Relaxed structures: Mg6TiO8

In Mg6TiO8, every Mg atom was replaced by Zn or Cd. Each began in the structure of Mg6TiO8, and the atoms and the lattice relaxed within its symmetry.

Mg6TiO8 (Fm-3m), relaxed in r2SCAN+D3(BJ) (our DFT code):
{"group": "Fm-3m", "cell": {"a": 8.387}, "sites": [["Mg", "24d", 0, 0.25, 0.25], ["O", "8c", 0.25, 0.25, 0.25], ["O", "24e", 0, 0, 0.2325], ["Ti", "4a", 0, 0, 0]]}

Mg6TiO8 (Fm-3m), relaxed in MS0 (VASP):
{"group": "Fm-3m", "cell": {"a": 8.424}, "sites": [["Mg", "24d", 0, 0.25, 0.25], ["O", "8c", 0.25, 0.25, 0.25], ["O", "24e", 0, 0, 0.2324], ["Ti", "4a", 0, 0, 0]]}

Mg6TiO8 (Fm-3m), relaxed in PBEsol+U (SIESTA):
{"group": "Fm-3m", "cell": {"a": 8.5}, "sites": [["Mg", "24d", 0, 0.25, 0.25], ["O", "8c", 0.25, 0.25, 0.25], ["O", "24e", 0, 0, 0.2318], ["Ti", "4a", 0, 0, 0]]}

Zn6TiO8 (Fm-3m), relaxed in LDA+U (our DFT code):
{"group": "Fm-3m", "cell": {"a": 8.431}, "sites": [["O", "8c", 0.25, 0.25, 0.25], ["O", "24e", 0, 0, 0.2316], ["Ti", "4a", 0, 0, 0], ["Zn", "24d", 0, 0.25, 0.25]]}

Zn6TiO8 (Fm-3m), relaxed in r2SCAN+D3(BJ) (our DFT code):
{"group": "Fm-3m", "cell": {"a": 8.492}, "sites": [["O", "8c", 0.25, 0.25, 0.25], ["O", "24e", 0, 0, 0.2311], ["Ti", "4a", 0, 0, 0], ["Zn", "24d", 0, 0.25, 0.25]]}

Zn6TiO8 (Fm-3m), relaxed in MS0 (VASP):
{"group": "Fm-3m", "cell": {"a": 8.583}, "sites": [["O", "8c", 0.25, 0.25, 0.25], ["O", "24e", 0, 0, 0.2299], ["Ti", "4a", 0, 0, 0], ["Zn", "24d", 0, 0.25, 0.25]]}

Cd6TiO8 (Fm-3m), relaxed in r2SCAN (our DFT code):
{"group": "Fm-3m", "cell": {"a": 9.302}, "sites": [["Cd", "24d", 0, 0.25, 0.25], ["O", "8c", 0.25, 0.25, 0.25], ["O", "24e", 0, 0, 0.2144], ["Ti", "4a", 0, 0, 0]]}

Cd6TiO8 (Fm-3m), relaxed in LDA+U (our DFT code):
{"group": "Fm-3m", "cell": {"a": 9.175}, "sites": [["Cd", "24d", 0, 0.25, 0.25], ["O", "8c", 0.25, 0.25, 0.25], ["O", "24e", 0, 0, 0.2159], ["Ti", "4a", 0, 0, 0]]}

Cd6TiO8 (Fm-3m), relaxed in r2SCAN+D3(BJ) (our DFT code):
{"group": "Fm-3m", "cell": {"a": 9.267}, "sites": [["Cd", "24d", 0, 0.25, 0.25], ["O", "8c", 0.25, 0.25, 0.25], ["O", "24e", 0, 0, 0.2149], ["Ti", "4a", 0, 0, 0]]}

Cd6TiO8 (Fm-3m), relaxed in MS0 (VASP):
{"group": "Fm-3m", "cell": {"a": 9.367}, "sites": [["Cd", "24d", 0, 0.25, 0.25], ["O", "8c", 0.25, 0.25, 0.25], ["O", "24e", 0, 0, 0.2138], ["Ti", "4a", 0, 0, 0]]}

Cd6TiO8 (Fm-3m), relaxed in PBEsol+U (SIESTA):
{"group": "Fm-3m", "cell": {"a": 9.272}, "sites": [["Cd", "24d", 0, 0.25, 0.25], ["O", "8c", 0.25, 0.25, 0.25], ["O", "24e", 0, 0, 0.2162], ["Ti", "4a", 0, 0, 0]]}
